Relaxed point defects in CaNb2O6 (Pnma)

Each is one defect in a periodic cell, named by the atoms that it adds and removes. Nearby atoms may have rearranged, and its site needn't be the most stable one. Unless it was free, the lattice is the bulk crystal's, which may come from another functional.

Nb in place of one O atom (Ca8Nb17O47, charge -1), loosely relaxed in r2SCAN:
72
Lattice="0 7.4868 -5.3546 0 7.4868 5.3546 11.1485 0 0" pbc="T T T"
Nb 3.937 7.504 -5.197
O 8.813 7.005 -4.741
O 5.88 7.116 -4.106
O 0.268 7.118 -3.928
O 9.838 9.385 -3.714
O 3.186 6.937 -3.349
O 1.58 9.355 -3.028
Nb 9.545 7.619 -2.926
Ca 6.099 9.35 -2.877
Nb 1.536 11.317 -2.562
Nb 1.623 3.622 -2.494
Ca 5.082 5.558 -2.456
Nb 1.557 7.418 -2.512
O 9.465 5.642 -2.448
O 7.932 3.227 -2.041
O 7.909 7.985 -2.041
O 7.933 10.71 -1.994
O 1.349 5.683 -1.46
O 10.793 7.852 -1.473
O 10.846 10.909 -1.517
O 10.849 3.425 -1.422
O 5.301 7.812 -1.294
O 5.353 3.398 -1.222
O 5.318 10.873 -1.206
O 6.948 5.61 -0.947
O 6.956 13.086 -0.936
O 2.285 3.312 -0.656
O 2.328 8.042 -0.711
O 2.358 10.691 -0.593
Nb 7.151 3.778 -0.261
O 4.04 5.597 -0.335
Ca 10.387 5.718 -0.321
O 3.983 13.083 -0.283
Nb 7.09 7.45 -0.202
Nb 7.15 11.286 -0.153
Ca 10.588 13.063 -0.189
Ca 0.525 1.81 0.149
Nb 3.97 7.604 0.129
Ca 0.461 9.387 0.178
Nb 3.956 11.161 0.171
O 7.223 1.851 0.32
O 7.2 9.342 0.314
Nb 4.111 3.586 0.399
O 8.845 4.204 0.605
Nb 2.134 5.166 0.599
O 8.836 11.686 0.634
O 8.728 7.008 0.663
O 4.241 9.334 0.971
O 4.209 1.758 1.06
O 5.822 7.155 1.224
O 5.953 4.041 1.291
O 0.166 7.186 1.331
O 5.901 11.54 1.281
O 0.282 11.575 1.476
O 9.787 9.376 1.726
O 3.067 6.867 1.793
O 3.243 11.688 2.042
O 3.431 4.332 2.24
O 1.595 9.301 2.375
Nb 9.529 3.717 2.454
Nb 9.495 7.587 2.459
Ca 6.035 9.362 2.473
Nb 9.598 11.206 2.492
Nb 1.423 7.119 2.84
Ca 5.194 5.616 2.92
O 9.51 5.618 2.898
O 7.856 7.978 3.316
O 1.334 5.551 3.918
O 10.816 7.752 3.885
O 5.274 7.797 4.114
O 2.373 7.934 4.595
Nb 7.129 7.433 5.192

Nb in place of one O atom (Ca8Nb17O47, charge -3), loosely relaxed in r2SCAN:
72
Lattice="0 7.4868 -5.3546 0 7.4868 5.3546 11.1485 0 0" pbc="T T T"
Nb 3.986 7.909 -4.998
O 8.794 6.978 -4.734
O 5.877 7.263 -4.102
O 0.278 7.093 -3.966
O 9.816 9.341 -3.616
O 3.327 7.165 -3.162
Nb 9.54 7.492 -2.966
Ca 6.403 9.351 -2.939
O 1.347 9.289 -2.847
Nb 3.413 9.504 -2.843
Nb 1.615 3.725 -2.46
Nb 1.49 7.327 -2.456
Nb 1.512 11.308 -2.545
Ca 5.063 5.635 -2.433
O 9.487 5.577 -2.404
O 7.924 3.236 -2.1
O 7.955 7.951 -2.02
O 7.953 10.759 -2.024
O 1.285 5.558 -1.711
O 10.838 3.352 -1.463
O 10.82 10.957 -1.476
O 10.799 7.73 -1.443
O 5.295 7.884 -1.268
O 5.277 10.81 -1.301
O 5.362 3.333 -1.222
O 6.925 5.63 -0.964
O 6.927 13.089 -0.952
O 2.306 3.265 -0.708
O 2.342 10.711 -0.689
O 2.303 7.964 -0.623
Nb 7.064 3.759 -0.285
O 3.982 5.653 -0.311
O 4.004 13.085 -0.296
Ca 10.631 13.074 -0.263
Ca 10.597 5.614 -0.248
Nb 7.134 7.428 -0.193
Nb 7.125 11.279 -0.198
Ca 0.528 1.864 0.208
Nb 3.965 7.477 0.193
Ca 0.476 9.356 0.157
Nb 3.951 11.268 0.183
O 7.357 1.869 0.315
O 7.233 9.358 0.296
Nb 3.98 3.421 0.372
O 8.792 4.233 0.619
O 8.793 6.996 0.63
O 8.792 11.705 0.613
O 4.262 9.373 0.891
O 5.907 4 1.243
O 5.885 7.145 1.249
O 5.877 11.585 1.234
O 0.271 4.068 1.334
O 0.29 7.142 1.443
O 0.272 11.559 1.424
O 9.809 9.346 1.652
O 3.239 11.742 2.041
O 3.27 7.028 2.059
O 3.397 4.251 2.203
O 1.633 9.351 2.276
Nb 9.543 3.714 2.39
Ca 6.018 9.364 2.404
Nb 9.592 11.155 2.444
Nb 9.593 7.554 2.461
Ca 5.091 5.642 2.93
O 9.509 5.631 2.938
Nb 1.618 7.43 2.905
O 7.929 7.978 3.267
O 1.338 5.648 3.612
O 10.84 7.847 3.912
O 5.369 7.921 4.138
O 2.302 7.97 4.687
Nb 7.063 7.47 5.084

Nb in place of one O atom (Ca8Nb17O47, charge +2, atomic moments summing to 0.8 μB), loosely relaxed in r2SCAN:
72
Lattice="0 7.4868 -5.3546 0 7.4868 5.3546 11.1485 0 0" pbc="T T T"
Nb 3.987 7.568 -5.202
O 8.828 7.003 -4.684
O 5.889 7.163 -4.138
O 0.31 7.252 -3.932
O 9.784 9.374 -3.603
O 3.241 6.89 -3.386
Ca 6.291 9.351 -2.987
Nb 9.644 7.557 -2.847
O 1.833 9.324 -2.701
Nb 1.556 3.771 -2.469
Ca 5.102 5.612 -2.491
Nb 1.632 7.271 -2.485
Nb 1.535 11.399 -2.45
O 9.529 5.63 -2.371
O 7.852 3.284 -2.055
O 7.97 7.992 -2.013
O 7.927 10.747 -2.004
O 1.371 5.596 -1.598
O 10.827 3.406 -1.419
O 10.926 7.794 -1.414
Nb 3.566 9.298 -1.435
O 10.815 10.951 -1.432
O 5.263 7.899 -1.338
O 5.265 10.817 -1.327
O 5.243 3.331 -1.198
O 6.859 5.629 -0.949
O 6.895 13.084 -0.932
O 2.322 3.192 -0.62
O 2.214 10.759 -0.614
O 3.887 5.519 -0.383
O 3.93 13.141 -0.363
Nb 7.168 7.453 -0.256
Nb 7.148 3.812 -0.196
Ca 10.636 5.614 -0.186
Nb 7.187 11.268 -0.198
Ca 10.63 13.125 -0.201
Ca 0.444 1.87 0.223
O 7.247 1.873 0.239
Nb 3.967 3.587 0.215
Ca 0.355 9.424 0.218
Nb 4.017 7.307 0.283
O 7.157 9.358 0.303
Nb 4.028 11.29 0.252
O 8.791 4.251 0.641
O 8.777 7.032 0.628
O 4.031 9.302 0.697
O 8.796 11.715 0.656
O 4.187 1.84 1.19
O 5.864 4.057 1.229
O 5.82 7.175 1.205
O 5.824 11.526 1.23
O 0.289 4.012 1.434
O 0.275 7.188 1.418
O 0.279 11.605 1.482
O 9.767 9.384 1.743
O 3.205 4.251 2.033
O 3.159 6.985 2.037
O 3.223 11.649 2.082
O 1.596 9.375 2.365
Ca 6.022 9.352 2.445
Nb 9.556 3.709 2.477
Nb 9.507 7.569 2.483
Nb 9.529 11.191 2.531
Ca 5.127 5.58 2.892
O 9.515 5.639 2.934
Nb 1.508 7.481 2.865
O 7.857 7.962 3.3
O 1.302 5.659 3.659
O 10.824 7.841 3.902
O 5.264 7.852 4.119
O 2.337 8.009 4.704
Nb 7.188 7.411 5.176

Nb in place of one O atom (Ca8Nb17O47, charge +4, atomic moments summing to 0.9 μB), loosely relaxed in r2SCAN:
72
Lattice="0 7.4868 -5.3546 0 7.4868 5.3546 11.1485 0 0" pbc="T T T"
Nb 4.004 7.51 -5.187
O 8.803 7.004 -4.688
O 5.895 7.156 -4.138
O 0.275 7.168 -3.979
O 9.778 9.373 -3.583
O 3.298 7.254 -3.148
O 1.69 9.337 -2.981
Ca 6.403 9.365 -3.017
Nb 9.566 7.527 -2.902
Nb 1.558 3.755 -2.457
Ca 5.071 5.646 -2.473
Nb 1.459 7.273 -2.496
Nb 1.428 11.396 -2.464
O 9.545 5.641 -2.36
O 7.859 3.316 -2.061
Nb 3.606 9.261 -2.136
O 7.961 7.99 -1.998
O 7.903 10.785 -1.985
O 1.38 5.605 -1.61
O 10.852 3.426 -1.407
O 10.958 7.822 -1.449
O 5.148 7.974 -1.364
O 10.856 10.927 -1.444
O 5.068 10.711 -1.316
O 5.232 3.393 -1.209
O 6.844 5.667 -0.946
O 6.842 13.058 -0.94
O 2.409 10.485 -0.763
O 2.347 3.224 -0.616
Nb 7.135 3.829 -0.212
O 3.879 5.61 -0.241
Ca 10.647 5.63 -0.187
Nb 7.243 7.444 -0.21
O 3.894 13.092 -0.208
Ca 10.628 13.092 -0.211
Nb 7.207 11.284 -0.147
Ca 0.474 1.875 0.239
O 7.222 1.875 0.177
Nb 3.979 3.678 0.203
Ca 0.372 9.403 0.235
Nb 4.066 7.489 0.302
O 7.161 9.363 0.271
Nb 3.979 11.144 0.313
O 8.827 7.021 0.637
O 8.781 4.248 0.658
O 8.8 11.733 0.675
O 4.104 9.335 1.055
O 4.289 1.855 1.156
O 5.878 4.081 1.232
O 5.829 7.206 1.178
O 5.794 11.517 1.2
O 0.266 4.077 1.415
O 0.291 7.189 1.451
O 0.293 11.57 1.473
O 9.775 9.38 1.767
O 3.158 6.94 2.011
O 3.18 11.788 2.059
O 3.251 3.98 2.178
O 1.634 9.368 2.382
Nb 9.508 3.714 2.459
Nb 9.554 7.561 2.53
Ca 6.046 9.362 2.484
Nb 9.551 11.172 2.548
Ca 5.054 5.541 2.911
Nb 1.556 7.471 2.885
O 9.527 5.627 2.965
O 7.864 7.938 3.288
O 1.356 5.628 3.693
O 10.85 7.825 3.931
O 5.238 7.816 4.116
O 2.359 7.986 4.727
Nb 7.158 7.399 5.135

Nb in place of one O atom (Ca8Nb17O47, charge +6, atomic moments summing to 0.8 μB), loosely relaxed in r2SCAN:
72
Lattice="0 7.4868 -5.3546 0 7.4868 5.3546 11.1485 0 0" pbc="T T T"
Nb 4.006 7.491 -5.145
O 8.858 7.053 -4.788
O 5.823 7.144 -4.093
O 0.324 7.136 -3.954
O 9.887 9.419 -3.66
O 3.209 6.967 -3.313
O 1.616 9.371 -3
Nb 9.561 7.551 -2.941
Ca 6.016 9.359 -2.888
O 9.476 5.609 -2.568
Nb 1.565 7.474 -2.557
Nb 1.564 3.69 -2.525
Ca 5.119 5.649 -2.396
Nb 1.695 11.16 -2.152
O 7.926 3.254 -2.003
O 7.931 7.977 -2.035
O 7.804 10.692 -2.011
O 1.263 5.634 -1.558
O 10.956 10.908 -1.629
O 10.825 7.801 -1.495
O 10.817 3.441 -1.444
O 5.289 3.383 -1.274
O 5.316 7.85 -1.266
O 5.242 10.91 -1.189
O 6.965 5.61 -0.863
O 6.923 13.086 -0.905
O 2.339 7.711 -0.558
O 2.22 3.558 -0.52
O 2.407 10.584 -0.527
Ca 10.247 5.641 -0.416
O 3.969 5.612 -0.286
O 3.861 13.093 -0.343
Nb 7.187 3.755 -0.22
Nb 7.201 7.471 -0.244
Ca 10.649 13.069 -0.206
Nb 7.168 11.284 -0.143
Ca 0.456 1.8 0.117
Nb 4.123 3.54 0.193
Nb 4.179 7.768 0.242
Ca 0.44 9.233 0.227
O 7.166 1.867 0.317
Nb 2.043 5.677 0.285
O 7.18 9.361 0.333
Nb 4.103 11.296 0.307
O 8.867 11.634 0.571
O 8.822 4.179 0.697
O 8.814 7.039 0.676
O 4.148 1.838 1.003
O 4.228 9.421 1.086
O 5.77 4.038 1.226
O 5.831 7.183 1.217
O 0.565 6.712 1.278
O 5.854 11.597 1.284
O 0.303 11.523 1.433
O 2.872 4.35 1.802
O 3.123 6.871 1.845
O 9.853 9.267 1.759
O 3.201 11.759 2.097
O 1.616 9.31 2.414
Nb 9.575 11.111 2.44
Nb 9.385 3.626 2.519
Nb 9.426 7.489 2.518
Ca 6.097 9.335 2.51
Ca 5.159 5.63 2.891
O 9.567 5.55 2.898
Nb 1.585 7.354 2.981
O 7.859 7.949 3.347
O 1.403 5.554 3.704
O 10.909 7.73 3.785
O 5.265 7.786 4.145
O 2.363 7.988 4.675
Nb 7.137 7.402 5.225

Nb in place of one O atom (Ca8Nb17O47, charge -2, atomic moments summing to 0.9 μB), loosely relaxed in r2SCAN:
72
Lattice="0 7.4868 -5.3546 0 7.4868 5.3546 11.1485 0 0" pbc="T T T"
Nb 3.979 7.818 -5.037
O 8.798 6.975 -4.738
O 5.906 7.231 -4.097
O 0.287 7.11 -3.968
O 9.802 9.344 -3.617
O 3.351 7.154 -3.143
Nb 9.55 7.499 -2.949
O 1.346 9.307 -2.862
Ca 6.411 9.344 -2.939
Nb 3.441 9.507 -2.889
Nb 1.629 3.747 -2.495
Nb 1.499 7.35 -2.469
Nb 1.51 11.319 -2.536
Ca 5.06 5.614 -2.449
O 9.505 5.58 -2.409
O 7.905 3.248 -2.091
O 7.961 7.937 -2.019
O 7.951 10.771 -2.026
O 1.296 5.566 -1.733
O 10.823 10.954 -1.47
O 10.826 3.362 -1.44
O 10.812 7.736 -1.448
O 5.275 7.876 -1.279
O 5.229 10.801 -1.333
O 5.331 3.339 -1.201
O 6.906 5.633 -0.981
O 6.906 13.079 -0.967
O 2.288 3.274 -0.712
O 2.346 10.701 -0.706
O 2.303 7.966 -0.64
Nb 7.081 3.781 -0.252
Ca 10.647 13.074 -0.25
O 3.968 5.646 -0.242
Ca 10.623 5.617 -0.245
Nb 7.158 7.413 -0.177
Nb 7.173 11.287 -0.183
O 3.988 13.094 -0.216
Nb 3.98 11.23 0.143
Ca 0.539 1.863 0.195
Nb 3.981 7.506 0.159
Ca 0.464 9.355 0.171
O 7.327 1.87 0.28
Nb 3.956 3.499 0.327
O 7.213 9.355 0.251
O 8.792 4.239 0.618
O 8.803 6.991 0.636
O 8.807 11.711 0.623
O 4.232 9.37 0.929
O 5.885 7.165 1.24
O 5.881 11.554 1.215
O 5.92 4.031 1.252
O 0.267 4.079 1.351
O 0.283 7.144 1.436
O 0.275 11.548 1.429
O 9.796 9.348 1.668
O 3.27 7.024 2.047
O 3.251 11.723 2.036
O 3.386 4.258 2.198
O 1.609 9.348 2.304
Nb 9.553 3.712 2.404
Ca 6.014 9.367 2.422
Nb 9.592 7.554 2.489
Nb 9.59 11.143 2.489
O 9.509 5.631 2.947
Ca 5.083 5.658 2.921
Nb 1.626 7.424 2.87
O 7.912 7.973 3.275
O 1.325 5.651 3.631
O 10.836 7.849 3.917
O 5.35 7.898 4.147
O 2.313 7.967 4.664
Nb 7.092 7.446 5.104

Nb in place of one Ca atom (Ca7Nb17O48, charge +3), loosely relaxed in r2SCAN:
72
Lattice="0 7.4868 -5.3546 0 7.4868 5.3546 11.1485 0 0" pbc="T T T"
Nb 3.976 7.532 -5.182
O 8.801 6.968 -4.688
O 5.814 7.166 -4.13
O 0.323 7.313 -4.063
O 9.985 9.36 -3.912
O 1.597 9.361 -3.358
O 3.242 6.989 -3.335
Nb 9.548 7.497 -2.878
Ca 6.019 9.356 -2.89
Nb 1.632 3.759 -2.465
Ca 5.118 5.605 -2.456
Nb 1.609 7.389 -2.501
Nb 1.608 11.341 -2.5
O 9.619 5.623 -2.372
O 7.909 3.262 -2.001
O 7.955 7.987 -2.039
O 7.956 10.732 -2.04
O 1.296 5.633 -1.79
O 10.888 7.889 -1.535
O 10.887 10.833 -1.533
O 10.861 3.231 -1.278
O 5.254 3.426 -1.238
O 5.291 7.791 -1.244
O 5.29 10.923 -1.246
O 6.947 5.622 -0.929
O 6.948 13.094 -0.93
O 2.349 8.022 -0.759
O 2.351 10.695 -0.763
O 2.184 3.166 -0.542
O 3.863 5.603 -0.319
O 3.866 13.11 -0.318
Nb 7.148 3.803 -0.16
Ca 10.688 5.656 -0.16
Nb 7.18 7.424 -0.151
Nb 7.183 11.292 -0.152
Ca 10.687 13.066 -0.155
Nb 3.995 7.531 0.141
Nb 3.999 11.157 0.148
Nb 3.979 3.67 0.181
Ca 0.471 9.362 0.212
Nb 0.482 1.872 0.326
O 7.206 1.872 0.311
O 7.195 9.358 0.267
O 8.8 4.267 0.668
O 8.822 7.04 0.738
O 8.821 11.682 0.737
O 4.206 1.87 0.912
O 4.189 9.356 0.901
O 5.813 4.062 1.224
O 5.848 7.166 1.225
O 5.849 11.548 1.223
O 0.319 3.925 1.296
O 0.291 7.201 1.528
O 0.293 11.517 1.527
O 9.818 9.361 1.777
O 3.242 4.244 2.018
O 3.23 7.017 2.036
O 3.231 11.7 2.036
O 1.702 9.361 2.358
Nb 9.549 3.74 2.479
Ca 6.012 9.356 2.451
Nb 9.567 7.592 2.567
Nb 9.568 11.131 2.568
Ca 5.118 5.619 2.9
Nb 1.632 7.483 2.888
O 9.617 5.612 2.987
O 7.911 7.973 3.355
O 1.297 5.604 3.569
O 5.257 7.802 4.117
O 10.865 8.01 4.075
O 2.189 8.058 4.813
Nb 7.146 7.426 5.195

Nb in place of one Ca atom (Ca7Nb17O48, charge +2, atomic moments summing to 0.9 μB), loosely relaxed in r2SCAN:
72
Lattice="0 7.4868 -5.3546 0 7.4868 5.3546 11.1485 0 0" pbc="T T T"
Nb 3.978 7.535 -5.177
O 8.797 6.969 -4.694
O 5.818 7.168 -4.132
O 0.331 7.337 -4.06
O 9.919 9.359 -3.802
O 3.246 6.979 -3.331
O 1.617 9.359 -3.206
Nb 9.56 7.548 -2.883
Ca 6.024 9.358 -2.896
Nb 1.618 3.776 -2.469
Ca 5.108 5.608 -2.458
Nb 1.614 7.428 -2.502
Nb 1.609 11.311 -2.5
O 9.619 5.623 -2.412
O 7.905 3.265 -2.009
O 7.947 7.987 -2.035
O 7.946 10.733 -2.036
O 1.304 5.631 -1.794
O 10.875 7.844 -1.492
O 10.877 10.876 -1.494
O 10.85 3.276 -1.309
O 5.254 3.424 -1.242
O 5.281 7.798 -1.248
O 5.28 10.916 -1.248
O 6.936 5.623 -0.937
O 6.935 13.094 -0.936
O 2.348 8.013 -0.734
O 2.349 10.702 -0.739
O 2.206 3.177 -0.549
O 3.874 5.606 -0.315
O 3.874 13.109 -0.316
Nb 7.154 3.804 -0.171
Ca 10.681 5.645 -0.18
Nb 7.186 7.424 -0.159
Nb 7.184 11.293 -0.158
Ca 10.679 13.072 -0.176
Nb 3.979 3.678 0.182
Nb 4 7.537 0.152
Ca 0.465 9.361 0.218
Nb 3.998 11.163 0.154
Nb 0.546 1.871 0.298
O 7.195 1.872 0.304
O 7.187 9.358 0.271
O 8.797 4.263 0.661
O 8.818 7.035 0.711
O 8.818 11.684 0.71
O 4.207 1.871 0.917
O 4.199 9.357 0.911
O 5.819 4.062 1.223
O 5.849 7.164 1.223
O 5.85 11.554 1.223
O 0.334 3.896 1.294
O 0.298 7.197 1.504
O 0.297 11.517 1.501
O 9.811 9.358 1.768
O 3.243 4.251 2.021
O 3.231 7.02 2.039
O 3.232 11.697 2.037
O 1.687 9.361 2.365
Nb 9.557 3.681 2.469
Ca 6.025 9.356 2.453
Nb 9.577 7.572 2.566
Nb 9.578 11.143 2.565
Ca 5.109 5.619 2.896
O 9.618 5.608 2.945
Nb 1.619 7.472 2.882
O 7.905 7.966 3.347
O 1.305 5.607 3.569
O 10.851 7.963 4.046
O 5.254 7.804 4.113
O 2.206 8.051 4.814
Nb 7.154 7.427 5.185
